Relaxed point defects in WZn3N4 (Pmn21)

Each is one defect in a periodic cell, named by the atoms that it adds and removes. Nearby atoms may have rearranged, and its site needn't be the most stable one. Unless it was free, the lattice is the bulk crystal's, which may come from another functional.

N in place of one Zn atom (N33W8Zn23, charge -1), loosely relaxed in r2SCAN+rVV10:
64
Lattice="6.495 5.6169 -5.2936 6.495 -5.6169 -5.2936 -6.495 5.6169 -5.2936" pbc="T T T"
N 6.479 4.468 -14.125
Zn 4.885 3.743 -13.206
Zn 8.113 3.828 -13.217
W 3.305 6.437 -13.153
N 3.253 0.955 -11.382
N 9.767 0.959 -11.339
N 3.226 6.552 -11.307
N 1.569 9.377 -11.256
N 6.514 0.817 -11.207
N 1.532 3.772 -11.212
N 4.932 3.779 -11.197
N 8.055 3.788 -11.209
Zn 4.878 1.869 -10.574
Zn 3.242 4.636 -10.554
W 0.02 4.69 -10.597
W 6.496 4.656 -10.565
Zn 1.598 1.837 -10.534
Zn 8.141 1.888 -10.55
Zn 1.624 7.52 -10.548
N 6.501 -0.964 -8.733
N -1.827 2.075 -8.702
N 6.507 4.603 -8.686
N 0.044 4.7 -8.727
N 9.712 -0.894 -8.571
N 3.239 -0.817 -8.605
N 4.862 1.798 -8.563
N 8.274 1.778 -8.56
N 1.883 1.918 -8.594
N -1.699 7.436 -8.556
N 3.259 4.818 -8.545
N 1.739 7.479 -8.533
N -1.163 1.153 -8.119
Zn 4.843 -1.828 -7.977
Zn 4.863 3.704 -7.965
Zn 8.141 3.671 -7.973
Zn 8.087 -1.909 -7.937
W 3.279 0.955 -7.945
Zn 6.561 0.95 -7.943
Zn 1.627 3.734 -7.923
Zn -1.6 3.984 -7.915
Zn 0.036 6.61 -7.933
W 3.263 6.576 -7.922
N 3.257 0.988 -6.063
N 4.938 3.763 -5.954
N 6.509 -4.794 -5.901
N 4.954 -1.764 -5.943
N 6.528 0.834 -5.907
N -1.538 3.768 -5.938
N 1.547 3.801 -5.912
N -0.002 0.797 -5.718
Zn 4.941 -3.687 -5.546
Zn 3.23 -0.901 -5.319
Zn -1.598 1.864 -5.279
Zn 1.615 1.864 -5.347
Zn 4.885 1.872 -5.287
W 6.501 4.62 -5.34
Zn -3.262 4.672 -5.311
W 0.005 4.669 -5.299
Zn 3.271 4.665 -5.296
N 3.228 -0.808 -3.287
N 1.704 1.831 -3.28
N -1.691 1.849 -3.234
Zn 0.026 0.883 -2.662
W 3.24 0.961 -2.653

N in place of one Zn atom (N33W8Zn23, charge -3), loosely relaxed in r2SCAN+rVV10:
64
Lattice="6.495 5.6169 -5.2936 6.495 -5.6169 -5.2936 -6.495 5.6169 -5.2936" pbc="T T T"
N 6.534 4.395 -14.143
Zn 4.897 3.799 -13.223
Zn 8.14 3.784 -13.206
W 3.436 6.469 -13.149
N 9.753 0.92 -11.411
N 3.244 0.959 -11.354
N 3.193 6.554 -11.257
N 1.573 9.388 -11.27
N 6.519 0.826 -11.21
N 1.518 3.768 -11.2
N 4.952 3.779 -11.197
N 8.082 3.765 -11.198
Zn 4.887 1.872 -10.574
Zn 3.246 4.656 -10.592
Zn 1.616 7.51 -10.574
Zn 1.564 1.836 -10.535
Zn 8.182 1.858 -10.517
W 6.524 4.636 -10.532
N -1.954 2.217 -8.802
N 6.495 -0.962 -8.745
N 0.016 4.719 -8.723
N 9.716 -0.91 -8.568
N 3.249 -0.823 -8.597
N 4.874 1.786 -8.559
N 8.28 1.779 -8.558
N 1.916 1.932 -8.607
N 6.511 4.584 -8.65
N 3.26 4.788 -8.57
N -1.7 7.461 -8.547
N 1.733 7.464 -8.547
Zn 4.858 -1.867 -7.996
N -1.246 1.181 -8.044
Zn 8.182 3.647 -7.983
Zn 4.854 3.697 -7.957
W 3.271 6.556 -7.971
Zn 8.111 -1.861 -7.928
W 3.285 0.955 -7.945
Zn 6.606 0.958 -7.948
Zn 1.605 3.742 -7.941
Zn -1.652 3.916 -7.94
W -3.259 6.612 -7.927
Zn 0.025 6.616 -7.934
N 3.255 0.996 -6.063
N 4.961 -1.76 -5.98
N 4.925 3.76 -5.951
N 6.484 -4.794 -5.892
N 6.499 0.835 -5.908
N -1.541 3.791 -5.934
N 1.541 3.792 -5.928
N 0.061 0.764 -5.646
Zn 4.888 -3.711 -5.399
Zn -1.586 1.825 -5.402
Zn 3.253 -0.911 -5.318
W 6.496 -0.925 -5.302
Zn 1.628 1.88 -5.309
Zn 4.881 1.878 -5.272
W 6.5 4.614 -5.337
Zn -3.266 4.669 -5.305
W 0.002 4.675 -5.309
Zn 3.26 4.671 -5.27
N 3.191 -0.735 -3.297
N -1.676 1.834 -3.276
N 1.689 1.858 -3.253
Zn 0.011 0.883 -2.649

N in place of one Zn atom (N33W8Zn23, charge +2, atomic moments summing to 0.8 μB), loosely relaxed in r2SCAN+rVV10:
64
Lattice="6.495 5.6169 -5.2936 6.495 -5.6169 -5.2936 -6.495 5.6169 -5.2936" pbc="T T T"
N 6.516 4.686 -14
Zn 4.868 3.761 -13.261
Zn 8.12 3.752 -13.206
N 9.711 0.949 -11.371
N 3.225 6.573 -11.373
N 6.455 0.816 -11.205
N 2.967 1.386 -11.165
N 4.982 3.797 -11.231
N 8.064 3.804 -11.186
N 1.524 9.382 -11.235
N 1.666 3.444 -11.057
Zn 4.945 1.923 -10.558
Zn 8.101 1.874 -10.589
Zn 3.344 4.739 -10.57
W 6.513 4.696 -10.608
Zn 1.6 7.481 -10.571
N 2.072 2.213 -10.472
W 0.027 4.548 -10.542
N 1.929 2.05 -9.102
N 6.473 4.662 -8.754
N 6.535 -1.014 -8.706
N -0.082 4.665 -8.719
N 3.272 -0.789 -8.576
N 9.722 -0.815 -8.565
N 8.187 1.848 -8.564
N -1.75 1.876 -8.572
N 3.266 4.814 -8.568
N 1.675 7.457 -8.551
N 4.868 1.784 -8.546
N -1.792 7.442 -8.527
W 3.28 0.983 -8.06
Zn -0.168 0.875 -7.956
Zn 1.629 3.808 -7.992
Zn 4.874 -1.868 -7.913
Zn 8.164 -1.907 -7.936
Zn 6.552 0.883 -7.921
W 9.714 0.955 -7.948
Zn -1.708 3.766 -7.907
Zn 4.874 3.752 -7.899
Zn 8.091 3.759 -7.947
Zn -0.038 6.588 -7.94
W 3.231 6.582 -7.935
W -3.352 6.666 -7.846
N 3.212 0.994 -6.201
N -0.01 0.854 -5.963
N 1.495 3.793 -5.998
N 4.941 -1.821 -5.866
N 6.545 0.673 -5.893
N 4.926 3.695 -5.889
N -1.593 3.829 -5.89
Zn 1.592 1.895 -5.383
Zn 4.874 -3.776 -5.302
Zn 3.236 -0.875 -5.252
Zn 4.88 1.797 -5.291
Zn -1.633 1.884 -5.283
Zn -3.325 4.582 -5.251
W 6.465 4.65 -5.304
W -0.02 4.667 -5.29
Zn 3.239 4.653 -5.319
N 1.694 1.83 -3.35
N -1.728 1.86 -3.264
N 3.203 -0.713 -3.158
Zn -0.042 0.923 -2.646
N -0.142 0.71 -0.684

N in place of one Zn atom (N33W8Zn23, charge -2, atomic moments summing to 0.7 μB), loosely relaxed in r2SCAN+rVV10:
64
Lattice="6.495 5.6169 -5.2936 6.495 -5.6169 -5.2936 -6.495 5.6169 -5.2936" pbc="T T T"
N 6.518 4.413 -14.141
Zn 4.901 3.782 -13.215
Zn 8.135 3.799 -13.213
W 3.331 6.456 -13.159
N 9.751 0.94 -11.379
N 3.252 0.958 -11.366
N 3.212 6.561 -11.295
N 1.577 9.382 -11.269
N 6.515 0.821 -11.211
N 1.53 3.772 -11.202
N 4.944 3.785 -11.197
N 8.071 3.786 -11.204
Zn 4.885 1.873 -10.574
W 0.011 4.689 -10.593
Zn 3.247 4.651 -10.576
Zn 1.621 7.52 -10.558
Zn 1.58 1.834 -10.536
Zn 8.152 1.883 -10.544
W 6.513 4.653 -10.542
N -1.936 2.135 -8.758
N 6.505 -0.968 -8.74
N 6.511 4.592 -8.661
N 0.022 4.699 -8.723
N 9.713 -0.891 -8.578
N 3.252 -0.822 -8.599
N 4.875 1.792 -8.561
N 8.264 1.785 -8.567
N 1.919 1.935 -8.608
N 3.263 4.804 -8.56
N -1.701 7.459 -8.55
N 1.734 7.465 -8.542
N -1.217 1.162 -8.078
Zn 4.857 -1.855 -7.983
Zn 4.86 3.7 -7.96
Zn 8.171 3.669 -7.984
Zn 8.104 -1.888 -7.926
Zn 6.582 0.948 -7.945
W 3.287 0.956 -7.946
Zn 1.623 3.742 -7.934
Zn -1.638 3.913 -7.937
Zn 0.024 6.607 -7.937
W 3.267 6.565 -7.947
N 3.259 0.996 -6.063
N 4.963 -1.771 -5.96
N 4.932 3.761 -5.953
N 6.491 -4.792 -5.89
N 6.517 0.833 -5.905
N -1.537 3.782 -5.936
N 1.544 3.793 -5.921
N 0.027 0.784 -5.664
Zn 4.903 -3.704 -5.433
Zn 3.249 -0.902 -5.323
Zn -1.594 1.852 -5.331
Zn 1.621 1.871 -5.325
Zn 4.886 1.877 -5.278
W 6.505 4.616 -5.341
Zn -3.261 4.671 -5.307
W 0.006 4.672 -5.306
Zn 3.265 4.667 -5.294
N 3.216 -0.764 -3.296
N -1.685 1.838 -3.26
N 1.697 1.845 -3.261
Zn 0.017 0.883 -2.647
W 3.24 0.979 -2.642

N in place of one W atom (N33W7Zn24, charge -3), loosely relaxed in r2SCAN+rVV10:
64
Lattice="6.495 5.6169 -5.2936 6.495 -5.6169 -5.2936 -6.495 5.6169 -5.2936" pbc="T T T"
N 6.492 4.649 -13.989
Zn 4.813 3.793 -13.185
Zn 8.168 3.79 -13.188
W 3.252 6.589 -13.236
N 9.765 0.942 -11.351
N 3.273 6.589 -11.369
N 3.227 0.911 -11.348
N 1.805 3.7 -11.255
N 6.494 0.849 -11.239
N 5.017 3.771 -11.182
N 7.998 3.777 -11.18
N 1.539 9.326 -11.174
Zn 4.856 1.86 -10.567
Zn 8.124 1.865 -10.561
Zn 1.561 1.955 -10.611
Zn 3.247 4.67 -10.578
W -0.002 10.236 -10.562
W 6.502 4.691 -10.548
Zn 1.595 7.384 -10.526
N -0.002 4.955 -10.414
N -0.013 4.914 -9
N 6.499 -0.98 -8.787
N 6.493 4.648 -8.67
N 3.249 -0.782 -8.594
N 9.745 -0.77 -8.604
N 1.695 1.847 -8.56
N -1.699 1.858 -8.558
N 4.829 1.811 -8.526
N 8.156 1.813 -8.521
N 3.274 4.826 -8.537
N -1.763 7.511 -8.506
N 1.75 7.505 -8.508
Zn -1.537 3.84 -8.175
Zn 1.528 3.834 -8.203
Zn -0.01 6.628 -7.987
Zn -0.004 0.953 -7.949
W 3.241 0.968 -7.944
Zn 4.858 3.73 -7.915
Zn 8.129 3.734 -7.912
W 3.282 6.591 -7.917
Zn 4.915 -1.839 -7.813
Zn 8.087 -1.846 -7.827
Zn 6.494 0.775 -7.732
N 3.222 0.976 -6.079
N -1.518 3.804 -6.029
N 1.525 3.81 -6.038
N 6.489 -4.869 -5.896
N 4.766 -1.861 -5.927
N 0.001 0.833 -5.929
N 4.951 3.72 -5.883
N 6.479 0.636 -5.671
W 0.004 4.684 -5.356
Zn 4.937 -3.638 -5.314
Zn 3.263 -0.942 -5.284
Zn -1.604 1.913 -5.314
Zn 1.605 1.918 -5.319
Zn -3.231 4.638 -5.32
Zn 3.234 4.658 -5.329
Zn 4.89 1.782 -5.228
N -1.684 1.85 -3.292
N 1.674 1.834 -3.299
N 3.219 -0.791 -3.245
Zn -0.005 0.953 -2.63
W 3.206 0.972 -2.619

N in place of one W atom (N33W7Zn24, charge -5), loosely relaxed in r2SCAN+rVV10:
64
Lattice="6.495 5.6169 -5.2936 6.495 -5.6169 -5.2936 -6.495 5.6169 -5.2936" pbc="T T T"
N 6.478 4.678 -13.994
Zn 8.111 3.735 -13.193
Zn 4.795 3.758 -13.189
N 2.519 3.131 -11.744
N 9.683 0.988 -11.415
N 3.289 6.505 -11.341
N 5.195 3.755 -11.202
N 8.186 3.846 -11.158
N 1.559 9.489 -11.194
N 6.542 0.783 -11.102
Zn 3.259 4.525 -10.658
Zn 1.646 7.514 -10.715
Zn 4.897 1.846 -10.611
Zn 8.089 1.907 -10.574
Zn 1.231 2.346 -10.561
W 6.619 4.703 -10.55
W -0.001 10.332 -10.574
N -0.142 3.833 -10.298
Zn -0.082 6.347 -9.074
N -0.146 4.388 -8.979
N 6.484 -0.928 -8.661
N 9.76 -0.727 -8.664
N 6.479 4.675 -8.678
N 1.686 1.835 -8.59
N 4.781 1.855 -8.567
N 3.191 4.793 -8.632
N -1.761 7.508 -8.57
N 1.679 7.472 -8.602
N 3.282 -0.862 -8.462
N -1.727 1.853 -8.495
N 8.195 1.893 -8.537
W 3.229 0.963 -7.985
Zn 1.487 3.787 -8.01
Zn 4.823 3.767 -7.969
W 3.185 6.575 -7.987
Zn 8.053 -1.838 -7.933
Zn -0.008 0.972 -7.948
W 9.724 0.971 -7.927
Zn -1.706 3.842 -7.901
Zn 8.168 3.835 -7.923
W -3.294 6.768 -7.753
Zn 4.97 -1.818 -7.659
Zn 6.463 0.906 -7.707
N 3.216 1.019 -6.124
N 1.535 3.79 -5.959
N 4.918 3.918 -5.951
N -3.055 6.341 -5.985
N 6.442 -4.768 -5.876
N 0.01 0.832 -5.938
N -1.528 3.734 -5.876
N 6.454 1.081 -5.799
N 5.05 -1.874 -5.663
Zn 4.808 1.992 -5.375
Zn 3.199 4.722 -5.361
Zn 1.62 1.886 -5.279
W 0.001 4.671 -5.257
Zn 4.772 -3.757 -5.225
Zn 3.447 -0.828 -5.166
Zn -1.601 1.844 -5.243
Zn -3.212 4.598 -5.178
N 1.583 1.794 -3.329
N 3.207 -0.64 -3.181
N -1.747 1.875 -3.22
Zn -0.037 0.983 -2.605

N in place of one W atom (N33W7Zn24, charge +2, atomic moments summing to 2.4 μB), loosely relaxed in r2SCAN+rVV10:
64
Lattice="6.495 5.6169 -5.2936 6.495 -5.6169 -5.2936 -6.495 5.6169 -5.2936" pbc="T T T"
N 6.496 4.639 -14.003
Zn 4.858 3.744 -13.21
Zn 8.135 3.744 -13.21
W 3.252 6.566 -13.235
N 3.258 6.563 -11.367
N 6.497 0.828 -11.291
N 3.19 1.011 -11.341
N 9.802 1.011 -11.341
N 4.915 3.796 -11.173
N 8.078 3.795 -11.175
N 1.527 9.307 -11.179
N 1.208 3.935 -11.108
Zn 1.52 1.938 -10.573
Zn 4.885 1.861 -10.578
Zn 8.109 1.861 -10.576
Zn 3.186 4.698 -10.569
W 6.497 4.66 -10.579
Zn 1.601 7.369 -10.569
W 0.002 10.237 -10.574
N 0.002 4.657 -9.15
N 6.496 -0.945 -8.81
N 6.496 4.665 -8.718
N -1.702 1.843 -8.566
N 1.705 1.843 -8.564
N -1.714 7.432 -8.552
N 1.718 7.432 -8.551
N 3.271 -0.825 -8.546
N 9.721 -0.826 -8.544
N 4.819 1.812 -8.526
N 8.175 1.811 -8.524
N 3.268 4.824 -8.545
Zn -1.619 3.78 -8.056
Zn 1.621 3.781 -8.057
Zn 0.002 6.558 -8.026
Zn 4.94 -1.802 -7.893
Zn 8.052 -1.802 -7.892
Zn 0.002 0.928 -7.93
W 3.247 0.949 -7.942
Zn 6.496 0.855 -7.913
Zn 4.873 3.737 -7.922
Zn 8.12 3.737 -7.923
W 3.283 6.596 -7.917
N 3.24 0.945 -6.074
N -1.542 3.803 -6.013
N 1.546 3.803 -6.014
N 6.497 -4.842 -5.918
N 0.002 0.813 -5.895
N 4.972 3.69 -5.885
N 5.29 -1.681 -5.814
N 6.497 0.43 -5.767
W 0.002 4.679 -5.379
Zn 4.977 -3.679 -5.282
N 6.497 -0.985 -5.331
Zn 3.312 -0.919 -5.275
Zn 4.896 1.752 -5.275
Zn -1.61 1.908 -5.299
Zn 1.615 1.908 -5.301
Zn -3.256 4.669 -5.305
Zn 3.259 4.67 -5.304
N 3.231 -0.793 -3.252
N -1.691 1.894 -3.252
N 1.695 1.894 -3.252
Zn 0.002 0.949 -2.655
W 3.217 0.979 -2.624

N in place of one W atom (N33W7Zn24, charge -4, atomic moments summing to 0.7 μB), loosely relaxed in r2SCAN+rVV10:
64
Lattice="6.495 5.6169 -5.2936 6.495 -5.6169 -5.2936 -6.495 5.6169 -5.2936" pbc="T T T"
N 6.48 4.671 -13.994
Zn 8.11 3.726 -13.192
Zn 4.794 3.75 -13.183
N 2.5 3.198 -11.72
N 9.679 0.994 -11.41
N 3.297 6.529 -11.351
N 3.384 0.747 -11.275
N 5.199 3.757 -11.198
N 8.189 3.841 -11.157
N 1.554 9.483 -11.188
N 6.519 0.788 -11.117
Zn 3.273 4.572 -10.653
Zn 1.643 7.511 -10.724
Zn 4.871 1.852 -10.617
Zn 8.067 1.903 -10.578
Zn 1.313 2.263 -10.566
W 6.619 4.707 -10.552
W -0.001 10.332 -10.571
N -0.204 3.77 -10.233
Zn -0.081 6.362 -9.068
N -0.151 4.378 -8.979
N 6.488 -0.921 -8.671
N 9.772 -0.719 -8.669
N 6.481 4.682 -8.68
N 1.682 1.828 -8.584
N 4.772 1.849 -8.565
N 3.201 4.805 -8.615
N -1.756 7.494 -8.566
N 1.681 7.456 -8.599
N 3.294 -0.867 -8.453
N -1.734 1.873 -8.518
N 8.186 1.887 -8.538
W 3.23 0.957 -7.972
Zn 1.517 3.782 -8.013
Zn 4.838 3.763 -7.969
W 3.198 6.581 -7.98
Zn 8.066 -1.828 -7.944
Zn -0.023 0.967 -7.945
W 9.726 0.977 -7.938
Zn -1.735 3.847 -7.886
Zn 8.153 3.824 -7.92
W -3.297 6.751 -7.769
Zn 4.984 -1.833 -7.688
Zn 6.472 0.911 -7.709
N 3.218 1.017 -6.117
N 1.538 3.799 -5.966
N 6.45 -4.76 -5.878
N 0.005 0.839 -5.937
N -1.528 3.754 -5.884
N 4.932 3.907 -5.95
N 6.46 1.037 -5.793
N 5.071 -1.845 -5.649
Zn 4.822 1.981 -5.379
Zn 3.207 4.714 -5.359
Zn -1.601 1.86 -5.254
Zn 1.614 1.896 -5.283
W 0.003 4.683 -5.265
Zn 4.778 -3.787 -5.249
Zn 3.421 -0.822 -5.166
Zn -3.218 4.609 -5.176
N 1.593 1.806 -3.327
N 3.201 -0.65 -3.184
N -1.744 1.886 -3.226
Zn -0.028 0.98 -2.616

Zn in place of one N atom (N31W8Zn25, charge +1), loosely relaxed in r2SCAN+rVV10:
64
Lattice="6.495 5.6169 -5.2936 6.495 -5.6169 -5.2936 -6.495 5.6169 -5.2936" pbc="T T T"
N 6.494 4.661 -14
Zn 4.845 3.788 -13.224
Zn 8.142 3.788 -13.224
W 3.237 6.551 -13.221
N 3.253 0.951 -11.377
N 9.735 0.951 -11.377
N 3.237 6.562 -11.362
N 6.494 0.9 -11.151
N 1.603 3.737 -11.223
N 4.955 3.784 -11.21
N 8.031 3.783 -11.211
N 1.537 9.414 -11.208
Zn 1.611 1.86 -10.578
Zn 4.845 1.889 -10.556
Zn 8.143 1.889 -10.555
Zn 3.248 4.666 -10.589
W 6.493 4.663 -10.583
Zn 1.618 7.501 -10.594
W 0 10.29 -10.576
N 6.494 -0.955 -8.909
Zn -0.005 4.722 -8.781
N 6.494 4.667 -8.714
N 3.26 -0.819 -8.562
N 9.727 -0.821 -8.562
N -1.715 1.817 -8.557
N 1.71 1.819 -8.556
N 3.231 4.788 -8.567
N -1.71 7.472 -8.57
N 1.708 7.473 -8.569
N 4.778 1.847 -8.549
N 8.209 1.846 -8.548
Zn 4.874 -1.881 -8.064
Zn 8.112 -1.882 -8.063
Zn 6.493 0.947 -8.069
Zn -0.002 0.944 -7.933
W 3.255 0.936 -7.928
Zn 4.886 3.756 -7.928
Zn 8.101 3.755 -7.928
W -3.238 6.561 -7.935
W 3.238 6.56 -7.935
Zn 1.868 3.615 -7.752
Zn -0.001 6.965 -7.75
Zn -1.875 3.611 -7.749
N 3.252 0.947 -6.069
W 6.491 -0.946 -5.963
N 6.494 -4.795 -5.9
N 4.886 -1.88 -5.929
N -0.002 0.806 -5.917
N 6.493 0.903 -5.936
N 4.956 3.798 -5.913
N -1.614 3.724 -5.824
N 1.608 3.726 -5.826
W -0.005 4.664 -5.483
Zn 4.882 -3.757 -5.285
Zn 3.241 -0.951 -5.297
Zn -1.617 1.81 -5.259
Zn 1.611 1.812 -5.259
Zn 4.872 1.885 -5.302
Zn -3.278 4.689 -5.275
Zn 3.274 4.688 -5.275
N 3.263 -0.829 -3.274
N -1.709 1.808 -3.246
N 1.707 1.808 -3.246
Zn -0.001 0.934 -2.62

Zn in place of one N atom (N31W8Zn25, charge -1), loosely relaxed in r2SCAN+rVV10:
64
Lattice="6.495 5.6169 -5.2936 6.495 -5.6169 -5.2936 -6.495 5.6169 -5.2936" pbc="T T T"
N 6.492 4.524 -14.145
Zn 4.891 3.744 -13.209
Zn 8.096 3.745 -13.209
W 3.321 6.571 -13.227
N 3.257 0.946 -11.357
N 9.731 0.948 -11.359
N 3.363 6.628 -11.342
N 6.492 0.825 -11.218
N 4.843 3.712 -11.214
N 8.147 3.709 -11.214
N 1.542 3.843 -11.213
N 1.58 9.353 -11.22
Zn 1.61 1.903 -10.71
W 0 4.7 -10.579
Zn 3.268 4.726 -10.571
Zn 1.659 7.465 -10.583
Zn 4.852 1.8 -10.51
Zn 8.135 1.797 -10.509
W 6.496 4.109 -10.411
N 6.493 -0.937 -8.717
N -1.762 1.906 -8.698
N 1.76 1.906 -8.699
N -0.001 4.667 -8.714
N 3.203 -0.815 -8.558
N 9.784 -0.815 -8.559
N 6.495 4.57 -8.57
N 3.255 4.815 -8.555
N -1.705 7.443 -8.562
N 1.703 7.443 -8.561
N 4.77 1.762 -8.493
N 8.219 1.763 -8.493
Zn -0.002 0.938 -8.35
Zn 4.846 -1.812 -7.929
Zn 8.141 -1.809 -7.927
Zn 6.495 0.942 -7.904
W 3.172 0.955 -7.933
Zn 4.815 3.704 -7.924
Zn 8.174 3.705 -7.924
Zn -1.631 3.754 -7.946
Zn 1.63 3.755 -7.947
W -3.238 6.575 -7.922
Zn -0.001 6.568 -7.948
W 3.237 6.575 -7.924
Zn 0.013 0.652 -6.119
N 3.127 1.012 -6.048
N 6.493 -4.805 -5.946
N 4.951 -1.773 -5.92
N 6.494 0.852 -5.884
N 4.915 3.736 -5.926
N -1.565 3.877 -5.937
N 1.566 3.883 -5.939
Zn 4.883 -3.712 -5.416
W 6.495 4.61 -5.395
Zn 3.225 -0.892 -5.277
Zn 4.835 1.848 -5.289
Zn -3.283 4.691 -5.277
W 0 4.696 -5.295
Zn 3.285 4.695 -5.279
Zn -1.609 2.042 -5.182
Zn 1.618 2.057 -5.174
N 3.239 -0.801 -3.261
N -1.717 1.875 -3.197
N 1.716 1.877 -3.194
Zn -0.001 0.892 -2.75

Zn in place of one N atom (N31W8Zn25, charge -3), loosely relaxed in r2SCAN+rVV10:
64
Lattice="6.495 5.6169 -5.2936 6.495 -5.6169 -5.2936 -6.495 5.6169 -5.2936" pbc="T T T"
N 6.408 4.615 -14.068
Zn 4.825 3.723 -13.209
Zn 8.113 3.882 -13.248
N 9.762 0.989 -11.321
N 1.557 3.853 -11.294
N 3.234 6.6 -11.327
N 6.498 0.855 -11.191
N 4.905 3.741 -11.191
N 8.011 3.792 -11.212
N 1.55 9.374 -11.216
Zn 1.657 1.837 -10.85
Zn 8.11 1.884 -10.574
W 0.038 4.677 -10.573
Zn 3.227 4.671 -10.577
Zn 4.815 1.833 -10.546
W 6.448 4.614 -10.535
Zn 1.611 7.492 -10.531
N 6.514 -0.955 -8.693
N 6.475 4.592 -8.675
N 0.027 4.778 -8.708
N 3.312 -0.933 -8.6
N 9.747 -0.82 -8.557
N 4.912 1.836 -8.583
N 8.167 1.824 -8.556
Zn 1.614 1.898 -8.611
N 3.333 4.956 -8.583
N -1.688 7.468 -8.566
N -1.838 1.858 -8.549
N 1.712 7.521 -8.525
Zn 8.138 -1.914 -8.029
Zn 4.775 3.686 -7.955
Zn 4.912 -1.833 -7.872
Zn -0.22 0.834 -7.873
Zn 6.5 0.921 -7.897
W 9.681 0.939 -7.903
Zn 8.138 3.73 -7.929
Zn -1.548 3.751 -7.937
Zn 1.702 4.015 -7.856
Zn 0.003 6.644 -7.909
W 3.275 6.672 -7.898
W 3.489 0.798 -7.812
N -3.165 6.481 -6.179
Zn 1.58 1.859 -6.118
N 4.999 -1.868 -5.86
N 6.516 0.827 -5.89
N 3.296 0.874 -5.908
N 4.914 3.747 -5.946
N -1.497 3.767 -5.924
N -0.114 0.753 -5.802
N 1.561 3.878 -5.819
Zn 3.253 -1.007 -5.278
Zn 4.879 1.858 -5.28
W 6.469 4.629 -5.347
Zn -3.239 4.665 -5.286
W 0.002 4.711 -5.259
Zn 3.29 4.697 -5.271
Zn 4.958 -3.771 -5.244
Zn -1.645 1.908 -5.245
N 3.264 -0.9 -3.273
N 1.711 1.798 -3.219
N -1.665 1.892 -3.235
Zn 0.015 0.91 -2.749
W 3.26 0.905 -2.735
N -0.053 0.745 -0.713

Zn in place of one N atom (N31W8Zn25, charge +2, atomic moments summing to 0.8 μB), loosely relaxed in r2SCAN+rVV10:
64
Lattice="6.495 5.6169 -5.2936 6.495 -5.6169 -5.2936 -6.495 5.6169 -5.2936" pbc="T T T"
N 6.492 4.672 -14.022
Zn 4.887 3.771 -13.225
Zn 8.098 3.772 -13.225
W 3.269 6.577 -13.219
N 3.24 0.953 -11.378
N 9.746 0.953 -11.379
N 3.231 6.568 -11.36
N 1.591 3.743 -11.295
N 4.949 3.782 -11.208
N 8.037 3.782 -11.209
N 1.538 9.401 -11.214
N 6.493 0.823 -11.051
Zn 1.601 1.875 -10.567
Zn 4.815 1.897 -10.567
Zn 8.172 1.897 -10.567
Zn 3.231 4.662 -10.588
W 6.494 4.656 -10.581
Zn 1.603 7.494 -10.583
Zn -0.001 4.751 -9.065
N 6.493 4.65 -8.714
N 3.197 -0.79 -8.579
N 9.789 -0.79 -8.579
N 4.736 1.872 -8.562
N 8.251 1.872 -8.563
N 3.167 4.763 -8.556
N 6.493 -0.97 -8.54
N -1.69 1.866 -8.539
N 1.685 1.865 -8.539
N -1.674 7.448 -8.55
N 1.67 7.448 -8.55
Zn 4.666 -1.98 -8.088
Zn 8.319 -1.98 -8.087
Zn 6.493 1.176 -8.078
Zn -0.003 0.937 -7.94
W 3.222 0.961 -7.926
Zn 4.847 3.782 -7.934
Zn 8.139 3.782 -7.934
W -3.213 6.535 -7.936
W 3.209 6.535 -7.937
Zn -1.732 3.671 -7.725
Zn 1.729 3.67 -7.725
Zn -0.002 6.844 -7.69
W 6.492 -0.957 -6.293
N 3.261 0.951 -6.067
N 4.899 -1.875 -6.002
N 6.493 0.874 -5.994
N 6.493 -4.789 -5.905
N -0.001 0.798 -5.923
N 4.955 3.784 -5.92
N -1.541 3.77 -5.755
N 1.539 3.77 -5.755
Zn 4.891 -3.742 -5.274
Zn 3.259 -0.954 -5.294
Zn -1.611 1.796 -5.282
Zn 1.609 1.797 -5.282
Zn 4.889 1.876 -5.289
Zn -3.297 4.701 -5.291
Zn 3.294 4.701 -5.291
W 6.494 4.674 -5.298
W -0.001 4.667 -5.178
N 3.325 -0.854 -3.262
N -1.727 1.748 -3.277
N 1.723 1.748 -3.276
Zn -0.003 0.92 -2.623

Zn in place of one N atom (N31W8Zn25, charge -2, atomic moments summing to 0.7 μB), loosely relaxed in r2SCAN+rVV10:
64
Lattice="6.495 5.6169 -5.2936 6.495 -5.6169 -5.2936 -6.495 5.6169 -5.2936" pbc="T T T"
N 6.437 4.679 -14.034
Zn 4.843 3.744 -13.21
Zn 8.105 3.84 -13.231
N 9.75 0.978 -11.338
N 1.562 3.851 -11.293
N 3.24 6.592 -11.332
N 6.501 0.835 -11.188
N 4.921 3.748 -11.189
N 8.018 3.78 -11.203
N 1.548 9.387 -11.202
Zn 1.653 1.839 -10.894
Zn 4.83 1.837 -10.557
Zn 8.107 1.873 -10.567
W 0.037 4.667 -10.579
Zn 3.235 4.668 -10.578
W 6.463 4.624 -10.545
Zn 1.617 7.493 -10.542
N 6.499 -0.96 -8.7
N 6.48 4.607 -8.687
N -0.003 4.769 -8.711
N 3.283 -0.93 -8.592
N 9.748 -0.81 -8.558
N -1.846 1.878 -8.568
Zn 1.632 1.864 -8.642
N 4.899 1.859 -8.577
N 3.284 4.882 -8.564
N -1.68 7.487 -8.558
N 8.158 1.831 -8.55
N 1.71 7.5 -8.528
Zn 8.141 -1.903 -8.033
Zn 4.899 -1.863 -7.882
Zn 6.505 0.915 -7.894
W 9.678 0.946 -7.908
Zn 4.814 3.715 -7.93
Zn 8.131 3.741 -7.92
Zn -1.585 3.768 -7.938
Zn -0.005 6.638 -7.906
W 3.26 6.629 -7.91
W 3.543 0.776 -7.81
Zn -0.269 0.883 -7.846
Zn 1.618 4.032 -7.835
N -3.156 6.485 -6.177
Zn 1.615 1.845 -6.093
N 5.001 -1.873 -5.876
N 6.523 0.817 -5.889
N 3.332 0.87 -5.91
N -1.503 3.768 -5.923
N 4.939 3.758 -5.921
N -0.087 0.771 -5.818
N 1.568 3.852 -5.834
Zn 4.94 -3.773 -5.264
Zn 3.259 -1.012 -5.273
Zn -1.644 1.903 -5.252
Zn 4.902 1.865 -5.263
Zn -3.237 4.67 -5.288
W 0.002 4.693 -5.263
Zn 3.29 4.69 -5.268
W 6.482 4.656 -5.322
N 3.249 -0.883 -3.275
N 1.714 1.809 -3.215
N -1.691 1.862 -3.246
Zn 0.015 0.921 -2.759
W 3.268 0.917 -2.732
N -0.054 0.754 -0.723
